Relaxed structures: Fm-3m BaSe(100) on Fm-3m KBr(100)

1 cell of BaSe(100) on 1 of KBr(100), with [01-1] along [011]; the film is strained by −1.0% and −1.0% in the plane and +0.6% along its normal. The learned potential PET-MAD placed the film on the substrate, for up to three pairs of terminations. DFT then relaxed up to 6 Å on each side of the interface, with the rest of the substrate held and the rest of the film rigid, and the same atoms of each slab alone.

The interface (6 Ba, 6 Br, 6 K and 6 Se atoms), relaxed in r2SCAN+rVV10:
24
Lattice="4.6282 0 0 0 4.6282 0 0 0 50.4" pbc="T T F"
K 2.315 2.314 7.102
Br 0 4.626 7.086
K 0.012 0.008 10.356
Br 2.309 2.313 10.367
Br 0 0 13.637
K 2.314 2.314 13.637
K 0 0 16.909
Br 2.314 2.314 16.909
K 2.315 2.304 20.18
Br 0.001 4.617 20.178
Br 2.321 2.285 23.431
K 0.007 4.599 23.492
Ba 2.319 2.268 26.801
Se 0.004 4.583 26.775
Se 2.319 2.263 30.078
Ba 0.005 4.577 30.086
Ba 2.319 2.257 33.398
Se 0.005 4.571 33.398
Se 2.319 2.257 36.721
Ba 0.005 4.571 36.721
Ba 2.322 2.263 40.05
Se 0.007 4.578 40.045
Se 2.321 2.263 43.314
Ba 0.007 4.576 43.293

The strained slab of Fm-3m BaSe(100) alone (6 Ba and 6 Se atoms), relaxed in r2SCAN+rVV10:
12
Lattice="4.6282 0 0 0 4.6282 0 0 0 30.24" pbc="T T F"
Ba 2.323 2.249 6.886
Se 0.008 4.566 6.865
Se 2.321 2.249 10.137
Ba 0.008 4.56 10.13
Ba 2.319 2.247 13.459
Se 0.005 4.561 13.459
Se 2.319 2.247 16.782
Ba 0.005 4.561 16.782
Ba 2.322 2.252 20.111
Se 0.007 4.568 20.106
Se 2.322 2.252 23.375
Ba 0.008 4.565 23.354
